Relaxed structures from a DFT study of Ag at the Σ7 (21-30)[0001] symmetric tilt grain boundary in hcp Ru

They can include metastable forms and reference structures, such as a clean host or a free molecule. Learned potentials proposed many of the starting structures, and made any amorphous part.

A periodic cell (AgRu107), relaxed in r2SCAN with the first 16 atoms held:
108
Lattice="4.2623 7.1544 0 -4.2623 7.1544 0 0 0 24.4834" pbc="T T T"
Ru 1.066 2.713 0.559
Ru -1.065 4.311 0.594
Ru 1.066 9.867 0.559
Ru -1.065 11.465 0.594
Ru -3.196 7.284 0.99
Ru 1.066 7.285 0.99
Ru -1.065 8.839 1.774
Ru 3.197 8.84 1.774
Ru 1.066 2.329 22.514
Ru 1.066 9.484 22.514
Ru -1.065 6.449 23.426
Ru 3.197 6.448 23.426
Ru 1.066 4.989 23.677
Ru 1.066 12.144 23.677
Ru -1.065 8.812 23.876
Ru 3.197 8.812 23.876
Ru 1.066 4.816 2.063
Ru 1.066 11.971 2.063
Ru -1.065 6.3 2.333
Ru 3.197 6.3 2.334
Ru 1.066 2.237 3.123
Ru 1.065 9.391 3.123
Ru -1.065 3.787 3.292
Ru -1.065 10.941 3.292
Ru -3.195 6.847 3.823
Ru 1.065 6.847 3.823
Ru -1.065 8.364 4.276
Ru 3.198 8.362 4.276
Ru 1.066 4.294 4.767
Ru 1.066 11.448 4.767
Ru -1.065 5.836 5.024
Ru 3.197 5.837 5.023
Ru -3.197 8.881 5.725
Ru 1.067 8.881 5.725
Ru -1.065 3.257 5.972
Ru -1.065 10.409 5.989
Ru -3.197 6.349 6.503
Ru 1.066 6.349 6.503
Ru -1.065 7.869 6.905
Ru 3.197 7.871 6.903
Ru 1.063 3.789 7.424
Ru 1.069 10.943 7.424
Ru -1.065 5.327 7.666
Ru -1.065 12.478 7.651
Ru -3.197 8.4 8.387
Ru 1.066 8.4 8.387
Ru -1.066 9.946 8.629
Ru -1.065 2.77 8.658
Ru -3.196 5.834 9.093
Ru 1.067 5.833 9.093
Ru -1.065 7.318 9.494
Ru 3.197 7.329 9.513
Ru 1.025 3.256 10.141
Ru 1.108 10.411 10.141
Ru -1.065 4.813 10.267
Ru -1.065 11.978 10.268
Ru -3.299 7.797 11.092
Ru 1.169 7.797 11.093
Ru -1.065 2.189 11.404
Ag -1.065 9.212 11.456
Ru -3.185 5.483 11.633
Ru 1.052 5.483 11.633
Ru -1.066 4.437 12.812
Ru -1.066 11.604 12.782
Ru 1.012 2.827 12.859
Ru 1.119 9.982 12.859
Ru 3.196 6.993 13.3
Ru -1.067 6.963 13.37
Ru -3.205 5.45 14.024
Ru 1.074 5.45 14.024
Ru -1.065 2.352 14.346
Ru -1.065 9.524 14.362
Ru -3.198 8.008 14.627
Ru 1.067 8.008 14.626
Ru -1.066 4.935 15.372
Ru -1.065 12.081 15.379
Ru 1.062 3.382 15.571
Ru 1.068 10.536 15.571
Ru -1.065 7.467 16.108
Ru 3.197 7.47 16.101
Ru -3.198 5.954 16.54
Ru 1.067 5.953 16.54
Ru -1.065 2.861 17.034
Ru -1.066 10.015 17.023
Ru -3.196 8.477 17.292
Ru 1.066 8.477 17.292
Ru -1.065 5.433 17.994
Ru 3.197 5.433 17.992
Ru 1.066 3.898 18.242
Ru 1.066 11.052 18.242
Ru -1.066 7.969 18.778
Ru 3.197 7.968 18.774
Ru -3.197 6.446 19.176
Ru 1.066 6.446 19.176
Ru -1.066 3.372 19.699
Ru -1.066 10.527 19.7
Ru 1.066 1.842 19.923
Ru 1.066 8.997 19.923
Ru -1.065 5.916 20.648
Ru 3.197 5.915 20.648
Ru 1.066 4.388 20.925
Ru 1.066 11.543 20.925
Ru -1.065 8.475 21.354
Ru 3.197 8.473 21.354
Ru -3.197 6.959 21.803
Ru 1.066 6.959 21.804
Ru -1.065 3.902 22.407
Ru -1.065 11.057 22.406

A periodic cell (AgRu107), relaxed in r2SCAN with the first 16 atoms held:
108
Lattice="4.2623 7.1544 0 -4.2623 7.1544 0 0 0 24.4834" pbc="T T T"
Ru 1.066 2.713 0.559
Ru -1.065 4.311 0.594
Ru 1.066 9.867 0.559
Ru -1.065 11.465 0.594
Ru -3.196 7.284 0.99
Ru 1.066 7.285 0.99
Ru -1.065 8.839 1.774
Ru 3.197 8.84 1.774
Ru 1.066 2.329 22.514
Ru 1.066 9.484 22.514
Ru -1.065 6.449 23.426
Ru 3.197 6.448 23.426
Ru 1.066 4.989 23.677
Ru 1.066 12.144 23.677
Ru -1.065 8.812 23.876
Ru 3.197 8.812 23.876
Ru 1.066 4.82 2.061
Ru 1.066 11.974 2.064
Ru -1.065 6.304 2.334
Ru 3.197 6.304 2.334
Ru 1.066 2.249 3.124
Ru 1.066 9.402 3.126
Ru -1.064 3.796 3.296
Ru -1.067 10.95 3.295
Ru -3.196 6.86 3.82
Ru 1.067 6.857 3.82
Ru -1.065 8.378 4.282
Ru 3.199 8.378 4.282
Ru 1.067 4.304 4.78
Ru 1.067 11.461 4.766
Ru -1.068 5.853 5.023
Ru 3.201 5.853 5.024
Ru -3.195 8.904 5.734
Ru 1.066 8.902 5.732
Ru -1.069 3.281 5.985
Ru -1.06 10.435 5.985
Ru -3.196 6.382 6.517
Ru 1.066 6.367 6.499
Ru -1.061 7.892 6.91
Ru 3.195 7.892 6.909
Ru 1.066 3.832 7.412
Ru 1.066 10.976 7.427
Ru -1.067 5.346 7.663
Ru -1.061 12.5 7.663
Ru -3.196 8.4 8.345
Ru 1.067 8.413 8.385
Ru -1.124 2.809 8.65
Ru -1.005 9.963 8.65
Ru -3.195 5.877 9.101
Ru 1.067 5.9 9.085
Ru -1.067 7.392 9.537
Ru 3.2 7.392 9.537
Ag 1.067 3.25 10.182
Ru 1.067 10.406 10.19
Ru -1.107 4.875 10.272
Ru -1.022 12.029 10.273
Ru -3.195 7.814 11.167
Ru 1.067 7.852 11.202
Ru -1.102 2.102 11.489
Ru -1.027 9.256 11.488
Ru 1.065 5.536 11.634
Ru -3.197 5.503 11.653
Ru -1.048 4.402 12.79
Ru -1.083 11.556 12.79
Ru 1.067 2.777 12.895
Ru 1.066 9.983 12.865
Ru -1.052 6.982 13.28
Ru 3.184 6.982 13.279
Ru -3.195 5.43 14.025
Ru 1.067 5.419 14.013
Ru -1.071 2.31 14.327
Ru -1.058 9.465 14.327
Ru -3.196 7.975 14.615
Ru 1.066 7.978 14.61
Ru -1.066 4.897 15.369
Ru -1.064 12.051 15.368
Ru 1.066 3.341 15.555
Ru 1.066 10.502 15.559
Ru -1.063 7.439 16.093
Ru 3.196 7.439 16.094
Ru -3.196 5.924 16.536
Ru 1.067 5.923 16.528
Ru -1.065 2.844 17.033
Ru -1.064 9.998 17.032
Ru -3.195 8.452 17.288
Ru 1.067 8.453 17.288
Ru -1.064 5.415 17.987
Ru 3.197 5.415 17.987
Ru 1.066 3.881 18.239
Ru 1.067 11.036 18.242
Ru -1.065 7.951 18.769
Ru 3.197 7.952 18.769
Ru -3.196 6.43 19.169
Ru 1.066 6.431 19.169
Ru -1.065 3.355 19.693
Ru -1.066 10.51 19.693
Ru 1.066 1.825 19.919
Ru 1.066 8.98 19.919
Ru -1.065 5.905 20.645
Ru 3.197 5.905 20.644
Ru 1.066 4.378 20.92
Ru 1.066 11.532 20.92
Ru -1.064 8.465 21.354
Ru 3.198 8.465 21.353
Ru -3.196 6.952 21.799
Ru 1.066 6.952 21.798
Ru -1.065 3.899 22.405
Ru -1.065 11.053 22.406

A periodic cell (AgRu107), relaxed in r2SCAN with the first 16 atoms held:
108
Lattice="4.2623 7.1544 0 -4.2623 7.1544 0 0 0 24.4834" pbc="T T T"
Ru 1.066 2.713 0.559
Ru -1.065 4.311 0.594
Ru 1.066 9.867 0.559
Ru -1.065 11.465 0.594
Ru -3.196 7.284 0.99
Ru 1.066 7.285 0.99
Ru -1.065 8.839 1.774
Ru 3.197 8.84 1.774
Ru 1.066 2.329 22.514
Ru 1.066 9.484 22.514
Ru -1.065 6.449 23.426
Ru 3.197 6.448 23.426
Ru 1.066 4.989 23.677
Ru 1.066 12.144 23.677
Ru -1.065 8.812 23.876
Ru 3.197 8.812 23.876
Ru 1.066 4.816 2.068
Ru 1.066 11.97 2.069
Ru -1.066 6.302 2.337
Ru 3.198 6.303 2.337
Ru 1.067 2.24 3.13
Ru 1.066 9.394 3.131
Ru -1.065 3.787 3.301
Ru -1.065 10.942 3.301
Ru -3.196 6.851 3.83
Ru 1.066 6.852 3.829
Ru -1.065 8.37 4.291
Ru 3.197 8.37 4.29
Ru 1.066 4.3 4.774
Ru 1.066 11.455 4.774
Ru -1.065 5.842 5.033
Ru 3.198 5.842 5.033
Ru -3.196 8.888 5.741
Ru 1.066 8.889 5.743
Ru -1.065 3.269 5.988
Ru -1.065 10.424 5.988
Ru -3.196 6.356 6.515
Ru 1.066 6.358 6.509
Ru -1.064 7.878 6.929
Ru 3.197 7.879 6.929
Ru 1.066 3.806 7.438
Ru 1.066 10.959 7.445
Ru -1.064 5.334 7.67
Ru -1.065 12.489 7.67
Ru -3.196 8.411 8.408
Ru 1.066 8.405 8.406
Ru -1.065 2.784 8.672
Ru -1.065 9.939 8.672
Ru 1.067 5.837 9.106
Ru -3.195 5.856 9.102
Ru -1.067 7.376 9.586
Ru 3.2 7.376 9.585
Ru 1.067 10.444 10.145
Ru 1.066 3.292 10.151
Ru -1.07 4.84 10.269
Ru -1.06 11.994 10.269
Ru 1.067 7.917 11.206
Ru -3.195 7.977 11.211
Ru -1.066 2.243 11.42
Ru -1.064 9.398 11.419
Ru -3.198 5.55 11.621
Ru 1.066 5.532 11.578
Ru 1.066 2.943 12.827
Ru -1.123 4.506 12.809
Ru 1.066 10.074 12.82
Ru -1.007 11.661 12.81
Ru -1.205 7.135 13.07
Ru 3.336 7.134 13.068
Ru -3.196 5.518 14.014
Ag 1.065 5.566 14.043
Ru -1.058 2.383 14.294
Ru -1.073 9.538 14.295
Ru -3.197 8.07 14.547
Ru 1.065 8.106 14.527
Ru -1.114 4.902 15.396
Ru -1.016 12.057 15.396
Ru 1.065 10.518 15.549
Ru 1.065 3.339 15.587
Ru -1.051 7.466 16.039
Ru 3.183 7.466 16.038
Ru -3.196 5.976 16.543
Ru 1.066 5.946 16.588
Ru -1.069 2.863 17.02
Ru -1.062 10.018 17.02
Ru -3.196 8.493 17.251
Ru 1.066 8.478 17.255
Ru -1.074 5.437 17.994
Ru 3.206 5.437 17.995
Ru 1.066 3.902 18.228
Ru 1.066 11.056 18.224
Ru -1.068 7.964 18.748
Ru 3.198 7.964 18.748
Ru -3.196 6.441 19.178
Ru 1.066 6.433 19.164
Ru -1.066 3.367 19.688
Ru -1.065 10.521 19.688
Ru 1.066 1.832 19.913
Ru 1.066 8.987 19.908
Ru -1.063 5.912 20.648
Ru 3.195 5.912 20.648
Ru 1.066 4.386 20.923
Ru 1.066 11.54 20.92
Ru -1.062 8.474 21.344
Ru 3.196 8.474 21.344
Ru -3.196 6.959 21.795
Ru 1.066 6.96 21.8
Ru -1.066 3.902 22.404
Ru -1.064 11.057 22.404

A periodic cell (Ru108), relaxed in r2SCAN with the first 16 atoms held:
108
Lattice="4.2623 7.1544 0 -4.2623 7.1544 0 0 0 24.4834" pbc="T T T"
Ru 1.066 2.713 0.559
Ru -1.065 4.311 0.594
Ru 1.066 9.867 0.559
Ru -1.065 11.465 0.594
Ru -3.196 7.284 0.99
Ru 1.066 7.285 0.99
Ru -1.065 8.839 1.774
Ru 3.197 8.84 1.774
Ru 1.066 2.329 22.514
Ru 1.066 9.484 22.514
Ru -1.065 6.449 23.426
Ru 3.197 6.448 23.426
Ru 1.066 4.989 23.677
Ru 1.066 12.144 23.677
Ru -1.065 8.812 23.876
Ru 3.197 8.812 23.876
Ru 1.066 4.814 2.069
Ru 1.066 11.968 2.069
Ru -1.066 6.301 2.34
Ru 3.197 6.301 2.34
Ru 1.066 2.234 3.129
Ru 1.066 9.389 3.129
Ru -1.066 3.783 3.302
Ru -1.065 10.937 3.302
Ru -3.196 6.845 3.833
Ru 1.066 6.845 3.833
Ru -1.065 8.363 4.288
Ru 3.197 8.363 4.288
Ru 1.066 4.292 4.776
Ru 1.066 11.447 4.776
Ru -1.065 5.835 5.034
Ru 3.197 5.835 5.034
Ru -3.196 8.879 5.741
Ru 1.066 8.879 5.741
Ru -1.065 3.259 5.99
Ru -1.065 10.413 5.99
Ru -3.197 6.345 6.517
Ru 1.065 6.345 6.517
Ru -1.065 7.868 6.925
Ru 3.197 7.868 6.925
Ru 1.065 3.79 7.445
Ru 1.065 10.944 7.445
Ru -1.065 5.32 7.671
Ru -1.065 12.475 7.671
Ru -3.197 8.398 8.401
Ru 1.066 8.398 8.401
Ru -1.065 2.772 8.675
Ru -1.065 9.926 8.676
Ru -3.196 5.838 9.106
Ru 1.066 5.838 9.106
Ru -1.066 7.354 9.556
Ru 3.197 7.354 9.557
Ru 1.066 3.258 10.159
Ru 1.066 10.412 10.159
Ru -1.066 4.826 10.273
Ru -1.066 11.981 10.274
Ru -3.197 7.871 11.186
Ru 1.066 7.871 11.186
Ru -1.066 2.176 11.436
Ru -1.066 9.331 11.435
Ru -3.197 5.504 11.634
Ru 1.065 5.503 11.634
Ru 1.067 2.856 12.837
Ru -1.065 4.45 12.801
Ru 1.066 10.01 12.837
Ru -1.065 11.605 12.802
Ru -1.066 7.034 13.224
Ru 3.196 7.034 13.224
Ru -3.196 5.475 14.017
Ru 1.065 5.475 14.017
Ru -1.065 2.347 14.31
Ru -1.065 9.502 14.31
Ru -3.197 8.015 14.578
Ru 1.065 8.015 14.578
Ru -1.065 4.925 15.372
Ru -1.065 12.079 15.371
Ru 1.066 3.377 15.544
Ru 1.066 10.531 15.544
Ru -1.065 7.469 16.072
Ru 3.197 7.469 16.072
Ru -3.196 5.951 16.529
Ru 1.066 5.951 16.529
Ru -1.065 2.867 17.017
Ru -1.065 10.022 17.017
Ru -3.196 8.479 17.275
Ru 1.066 8.479 17.275
Ru -1.065 5.435 17.983
Ru 3.197 5.435 17.983
Ru 1.066 3.901 18.231
Ru 1.066 11.055 18.231
Ru -1.066 7.969 18.758
Ru 3.197 7.969 18.757
Ru -3.196 6.445 19.166
Ru 1.066 6.445 19.166
Ru -1.065 3.37 19.686
Ru -1.065 10.524 19.686
Ru 1.066 1.839 19.911
Ru 1.066 8.993 19.911
Ru -1.065 5.915 20.642
Ru 3.197 5.915 20.642
Ru 1.066 4.387 20.917
Ru 1.066 11.541 20.917
Ru -1.065 8.476 21.347
Ru 3.198 8.476 21.347
Ru -3.196 6.959 21.796
Ru 1.066 6.959 21.796
Ru -1.065 3.903 22.402
Ru -1.065 11.057 22.402

A slab (AgRu107, net moment 6.9 μB), relaxed in r2SCAN with the first 16 atoms held:
108
Lattice="4.2623 7.1544 0 -4.2623 7.1544 0 0 0 36.46" pbc="T T F"
Ru 1.067 2.347 16.278
Ru 1.067 9.502 16.278
Ru -1.064 6.462 17.182
Ru 3.198 6.462 17.182
Ru 1.067 4.999 17.436
Ru 1.067 12.153 17.436
Ru -1.064 8.826 17.639
Ru 3.198 8.826 17.639
Ru 1.067 2.718 18.807
Ru -1.064 4.32 18.838
Ru 1.067 9.873 18.807
Ru -1.064 11.473 18.838
Ru -3.195 7.293 19.244
Ru 1.067 7.293 19.244
Ru -1.064 8.841 20.022
Ru 3.198 8.842 20.022
Ru -1.064 4.442 6.503
Ru -1.064 11.597 6.503
Ru 1.067 2.882 6.757
Ru 1.067 10.037 6.757
Ru -1.064 6.93 7.323
Ru 3.198 6.93 7.323
Ru -3.196 5.443 7.581
Ru 1.067 5.443 7.581
Ru -1.064 2.341 8.142
Ru -1.064 9.495 8.142
Ru -3.196 8.003 8.432
Ru 1.067 8.003 8.432
Ru -1.064 4.934 9.028
Ru -1.064 12.088 9.028
Ru 1.067 3.41 9.303
Ru 1.067 10.564 9.303
Ru -1.064 7.469 9.899
Ru 3.198 7.469 9.899
Ru -3.196 5.951 10.221
Ru 1.067 5.951 10.221
Ru -1.064 2.875 10.799
Ru -1.064 10.03 10.799
Ru -3.196 8.494 11.066
Ru 1.067 8.494 11.066
Ru -1.064 5.438 11.723
Ru 3.198 5.438 11.723
Ru 1.067 3.908 11.99
Ru 1.067 11.062 11.99
Ru -1.064 7.978 12.538
Ru 3.198 7.978 12.538
Ru -3.195 6.455 12.91
Ru 1.067 6.455 12.91
Ru -1.064 3.386 13.449
Ru -1.064 10.541 13.449
Ru 1.067 1.853 13.683
Ru 1.067 9.008 13.683
Ru -1.064 5.928 14.39
Ru 3.198 5.928 14.39
Ru 1.067 4.403 14.683
Ru 1.067 11.557 14.683
Ru -1.064 8.488 15.116
Ru 3.198 8.488 15.116
Ru -3.195 6.971 15.552
Ru 1.067 6.971 15.552
Ru -1.064 3.916 16.167
Ru -1.064 11.07 16.167
Ru 1.067 4.814 20.319
Ru 1.067 11.97 20.315
Ru -1.064 6.302 20.6
Ru 3.197 6.302 20.599
Ru 1.067 2.237 21.375
Ru 1.067 9.391 21.374
Ru -1.065 3.786 21.544
Ru -1.063 10.94 21.544
Ru -3.195 6.846 22.091
Ru 1.067 6.846 22.093
Ru -1.063 8.362 22.532
Ru 3.196 8.362 22.532
Ru 1.067 4.295 23.022
Ru 1.067 11.449 23.024
Ru -1.059 5.835 23.304
Ru 3.193 5.835 23.304
Ru -3.195 8.88 23.974
Ru 1.067 8.877 23.976
Ru -1.063 3.266 24.22
Ru -1.066 10.42 24.22
Ru -3.195 6.334 24.779
Ru 1.067 6.329 24.816
Ru -1.067 7.855 25.147
Ru 3.201 7.855 25.147
Ru 1.067 3.786 25.698
Ru 1.067 10.945 25.684
Ru -1.067 5.311 25.971
Ru -1.062 12.465 25.971
Ru -3.195 8.414 26.617
Ru 1.067 8.391 26.621
Ru -1.066 2.774 26.899
Ru -1.062 9.929 26.899
Ru -3.195 5.842 27.428
Ru 1.067 5.846 27.452
Ru -1.067 7.342 27.785
Ru 3.201 7.342 27.785
Ru 1.067 3.291 28.324
Ru 1.067 10.395 28.363
Ru -1.126 4.787 28.611
Ru -1.003 11.941 28.611
Ru -3.195 7.733 29.212
Ru 1.067 7.874 29.183
Ru -1.013 2.252 29.435
Ru -1.115 9.407 29.435
Ru -3.195 5.469 29.956
Ag 1.067 5.293 30.262

A slab (AgRu107, net moment 3.3 μB), relaxed in r2SCAN with the first 16 atoms held:
108
Lattice="4.2623 7.1544 0 -4.2623 7.1544 0 0 0 36.46" pbc="T T F"
Ru 1.067 2.347 16.278
Ru 1.067 9.502 16.278
Ru -1.064 6.462 17.182
Ru 3.198 6.462 17.182
Ru 1.067 4.999 17.436
Ru 1.067 12.153 17.436
Ru -1.064 8.826 17.639
Ru 3.198 8.826 17.639
Ru 1.067 2.718 18.807
Ru -1.064 4.32 18.838
Ru 1.067 9.873 18.807
Ru -1.064 11.473 18.838
Ru -3.195 7.293 19.244
Ru 1.067 7.293 19.244
Ru -1.064 8.841 20.022
Ru 3.198 8.842 20.022
Ag 1.067 2.698 6.396
Ru -1.12 4.458 6.529
Ru -1.008 11.612 6.529
Ru 1.067 9.998 6.749
Ru -1.072 6.941 7.334
Ru 3.206 6.941 7.334
Ru -3.195 5.448 7.581
Ru 1.067 5.435 7.576
Ru -1.082 2.356 8.145
Ru -1.046 9.51 8.145
Ru 1.067 7.97 8.416
Ru -3.195 7.99 8.461
Ru -1.064 4.933 9.038
Ru -1.064 12.088 9.038
Ru 1.067 3.416 9.34
Ru 1.067 10.553 9.312
Ru -1.057 7.467 9.906
Ru 3.191 7.467 9.906
Ru 1.067 5.95 10.219
Ru -3.195 5.965 10.216
Ru -1.073 2.871 10.794
Ru -1.056 10.026 10.794
Ru -3.195 8.496 11.06
Ru 1.067 8.495 11.07
Ru -1.069 5.438 11.722
Ru 3.203 5.438 11.722
Ru 1.067 3.896 11.959
Ru 1.067 11.06 11.99
Ru -1.065 7.976 12.543
Ru 3.199 7.976 12.543
Ru -3.195 6.452 12.916
Ru 1.067 6.45 12.914
Ru -1.062 3.386 13.448
Ru -1.067 10.54 13.448
Ru 1.067 1.852 13.687
Ru 1.067 9.004 13.683
Ru -1.063 5.927 14.391
Ru 3.197 5.927 14.391
Ru 1.067 4.403 14.684
Ru 1.067 11.557 14.684
Ru -1.064 8.488 15.119
Ru 3.198 8.488 15.118
Ru -3.195 6.971 15.552
Ru 1.067 6.97 15.552
Ru -1.064 3.915 16.166
Ru -1.064 11.069 16.166
Ru 1.067 4.815 20.316
Ru 1.067 11.969 20.316
Ru -1.064 6.302 20.596
Ru 3.198 6.302 20.596
Ru 1.067 2.236 21.374
Ru 1.067 9.39 21.374
Ru -1.064 3.785 21.546
Ru -1.064 10.94 21.546
Ru -3.195 6.845 22.091
Ru 1.067 6.845 22.091
Ru -1.064 8.362 22.531
Ru 3.198 8.362 22.531
Ru 1.067 4.296 23.026
Ru 1.067 11.45 23.026
Ru -1.064 5.835 23.305
Ru 3.198 5.835 23.305
Ru -3.195 8.877 23.977
Ru 1.067 8.877 23.977
Ru -1.064 3.266 24.227
Ru -1.064 10.42 24.227
Ru -3.195 6.339 24.78
Ru 1.067 6.339 24.78
Ru -1.064 7.86 25.15
Ru 3.198 7.86 25.15
Ru 1.067 3.784 25.695
Ru 1.067 10.938 25.695
Ru -1.064 5.309 25.961
Ru -1.064 12.464 25.961
Ru -3.196 8.409 26.614
Ru 1.067 8.409 26.614
Ru -1.064 2.785 26.908
Ru -1.064 9.939 26.908
Ru -3.196 5.826 27.437
Ru 1.067 5.826 27.437
Ru -1.064 7.34 27.794
Ru 3.198 7.34 27.795
Ru 1.067 3.287 28.35
Ru 1.067 10.441 28.35
Ru -1.064 4.813 28.643
Ru -1.064 11.967 28.643
Ru -3.195 7.732 29.193
Ru 1.067 7.732 29.193
Ru -1.064 2.22 29.443
Ru -1.064 9.374 29.443
Ru -3.195 5.501 29.958
Ru 1.066 5.501 29.959

A slab (AgRu107, net moment 4.1 μB), relaxed in r2SCAN with the first 16 atoms held:
108
Lattice="4.2623 7.1544 0 -4.2623 7.1544 0 0 0 36.46" pbc="T T F"
Ru 1.067 2.347 16.278
Ru 1.067 9.502 16.278
Ru -1.064 6.462 17.182
Ru 3.198 6.462 17.182
Ru 1.067 4.999 17.436
Ru 1.067 12.153 17.436
Ru -1.064 8.826 17.639
Ru 3.198 8.826 17.639
Ru 1.067 2.718 18.807
Ru -1.064 4.32 18.838
Ru 1.067 9.873 18.807
Ru -1.064 11.473 18.838
Ru -3.195 7.293 19.244
Ru 1.067 7.293 19.244
Ru -1.064 8.841 20.022
Ru 3.198 8.842 20.022
Ru -1.065 4.443 6.503
Ru -1.065 11.597 6.503
Ru 1.066 2.883 6.757
Ru 1.067 10.037 6.757
Ru -1.065 6.93 7.322
Ru 3.198 6.93 7.322
Ru -3.196 5.443 7.581
Ru 1.067 5.443 7.581
Ru -1.065 2.341 8.142
Ru -1.065 9.496 8.142
Ru -3.196 8.004 8.432
Ru 1.067 8.004 8.432
Ru -1.065 4.934 9.027
Ru -1.065 12.088 9.027
Ru 1.067 3.41 9.303
Ru 1.066 10.565 9.303
Ru -1.065 7.469 9.898
Ru 3.198 7.469 9.898
Ru -3.196 5.951 10.221
Ru 1.067 5.951 10.221
Ru -1.065 2.876 10.799
Ru -1.065 10.03 10.799
Ru -3.196 8.494 11.066
Ru 1.067 8.494 11.066
Ru -1.065 5.438 11.723
Ru 3.198 5.438 11.723
Ru 1.067 3.908 11.99
Ru 1.067 11.063 11.99
Ru -1.064 7.979 12.538
Ru 3.198 7.979 12.538
Ru -3.196 6.455 12.91
Ru 1.067 6.455 12.91
Ru -1.064 3.386 13.449
Ru -1.064 10.541 13.449
Ru 1.067 1.854 13.683
Ru 1.067 9.008 13.683
Ru -1.064 5.929 14.391
Ru 3.198 5.928 14.39
Ru 1.067 4.403 14.684
Ru 1.067 11.557 14.684
Ru -1.064 8.489 15.116
Ru 3.198 8.488 15.116
Ru -3.196 6.971 15.552
Ru 1.067 6.971 15.552
Ru -1.064 3.916 16.168
Ru -1.064 11.071 16.168
Ru 1.067 4.815 20.318
Ru 1.066 11.969 20.318
Ru -1.064 6.301 20.596
Ru 3.198 6.301 20.598
Ru 1.067 2.237 21.374
Ru 1.066 9.391 21.374
Ru -1.064 3.786 21.546
Ru -1.064 10.938 21.548
Ru -3.194 6.845 22.09
Ru 1.065 6.845 22.09
Ru -1.064 8.365 22.53
Ru 3.198 8.362 22.528
Ru 1.069 4.294 23.028
Ru 1.065 11.448 23.028
Ru -1.064 5.833 23.3
Ru 3.198 5.835 23.297
Ru -3.198 8.876 23.977
Ru 1.069 8.876 23.977
Ru -1.064 3.264 24.227
Ru -1.064 10.413 24.257
Ru -3.198 6.338 24.773
Ru 1.069 6.338 24.773
Ru 3.198 7.863 25.145
Ru -1.064 7.861 25.153
Ru 1.061 3.784 25.7
Ru 1.072 10.938 25.7
Ru -1.064 5.323 25.979
Ru -1.064 12.463 25.96
Ru -3.193 8.41 26.613
Ru 1.064 8.41 26.613
Ru -1.064 2.782 26.908
Ru -1.064 9.936 26.882
Ru -3.179 5.826 27.427
Ru 1.051 5.826 27.427
Ru -1.064 7.336 27.78
Ru 3.198 7.313 27.773
Ru 1.037 3.276 28.349
Ru 1.097 10.43 28.349
Ru -1.064 11.984 28.626
Ru -1.064 4.805 28.654
Ru -3.277 7.708 29.178
Ru 1.148 7.708 29.178
Ru -1.064 2.215 29.45
Ag -1.064 9.387 29.759
Ru -3.221 5.482 29.94
Ru 1.092 5.482 29.94

A slab (AgRu107, net moment 7.6 μB), relaxed in r2SCAN with the first 16 atoms held:
108
Lattice="4.2623 7.1544 0 -4.2623 7.1544 0 0 0 36.46" pbc="T T F"
Ru 1.067 2.347 16.278
Ru 1.067 9.502 16.278
Ru -1.064 6.462 17.182
Ru 3.198 6.462 17.182
Ru 1.067 4.999 17.436
Ru 1.067 12.153 17.436
Ru -1.064 8.826 17.639
Ru 3.198 8.826 17.639
Ru 1.067 2.718 18.807
Ru -1.064 4.32 18.838
Ru 1.067 9.873 18.807
Ru -1.064 11.473 18.838
Ru -3.195 7.293 19.244
Ru 1.067 7.293 19.244
Ru -1.064 8.841 20.022
Ru 3.198 8.842 20.022
Ru -1.065 4.429 6.49
Ru -1.065 11.549 6.543
Ru 1.044 2.857 6.776
Ag 3.197 7.153 6.845
Ru 1.088 10.012 6.776
Ru -1.065 6.922 7.317
Ru -3.193 5.45 7.595
Ru 1.063 5.45 7.595
Ru -1.065 9.483 8.127
Ru -1.065 2.378 8.195
Ru -3.179 7.981 8.43
Ru 1.049 7.981 8.43
Ru -1.065 4.918 9.016
Ru -1.065 12.105 9.052
Ru 1.075 3.421 9.312
Ru 1.058 10.576 9.312
Ru -1.065 7.471 9.896
Ru 3.197 7.461 9.924
Ru -3.198 5.947 10.225
Ru 1.068 5.947 10.226
Ru -1.065 2.881 10.801
Ru -1.065 10.052 10.784
Ru -3.189 8.498 11.061
Ru 1.059 8.498 11.061
Ru -1.065 5.443 11.723
Ru 3.197 5.439 11.729
Ru 1.062 3.913 11.996
Ru 1.071 11.067 11.996
Ru -1.065 7.981 12.536
Ru 3.198 7.981 12.515
Ru -3.194 6.458 12.908
Ru 1.064 6.458 12.908
Ru -1.065 3.39 13.459
Ru -1.065 10.54 13.452
Ru 1.065 1.854 13.681
Ru 1.068 9.008 13.681
Ru -1.065 5.93 14.39
Ru 3.198 5.93 14.395
Ru 1.068 4.406 14.685
Ru 1.065 11.56 14.685
Ru -1.064 8.494 15.116
Ru 3.198 8.487 15.114
Ru -3.194 6.974 15.552
Ru 1.066 6.974 15.552
Ru -1.064 3.917 16.165
Ru -1.064 11.071 16.165
Ru 1.067 4.814 20.317
Ru 1.067 11.969 20.317
Ru -1.064 6.302 20.596
Ru 3.198 6.302 20.597
Ru 1.067 2.235 21.374
Ru 1.067 9.39 21.374
Ru -1.064 3.785 21.547
Ru -1.064 10.939 21.547
Ru -3.195 6.845 22.092
Ru 1.067 6.845 22.092
Ru -1.064 8.362 22.531
Ru 3.198 8.361 22.532
Ru 1.067 4.295 23.027
Ru 1.067 11.45 23.026
Ru -1.064 5.834 23.305
Ru 3.198 5.834 23.305
Ru -3.195 8.877 23.978
Ru 1.067 8.877 23.978
Ru -1.064 3.265 24.227
Ru -1.064 10.42 24.228
Ru -3.195 6.338 24.78
Ru 1.067 6.338 24.78
Ru -1.064 7.86 25.15
Ru 3.198 7.86 25.15
Ru 1.067 3.783 25.696
Ru 1.067 10.938 25.695
Ru -1.064 5.309 25.962
Ru -1.064 12.463 25.962
Ru -3.196 8.409 26.614
Ru 1.067 8.409 26.614
Ru -1.064 2.785 26.909
Ru -1.064 9.939 26.909
Ru -3.195 5.825 27.438
Ru 1.067 5.825 27.438
Ru -1.064 7.34 27.794
Ru 3.198 7.34 27.795
Ru 1.067 3.286 28.351
Ru 1.067 10.441 28.351
Ru -1.064 4.813 28.644
Ru -1.064 11.966 28.642
Ru -3.195 7.731 29.194
Ru 1.066 7.731 29.194
Ru -1.065 2.219 29.444
Ru -1.064 9.374 29.444
Ru -3.198 5.5 29.96
Ru 1.07 5.5 29.96
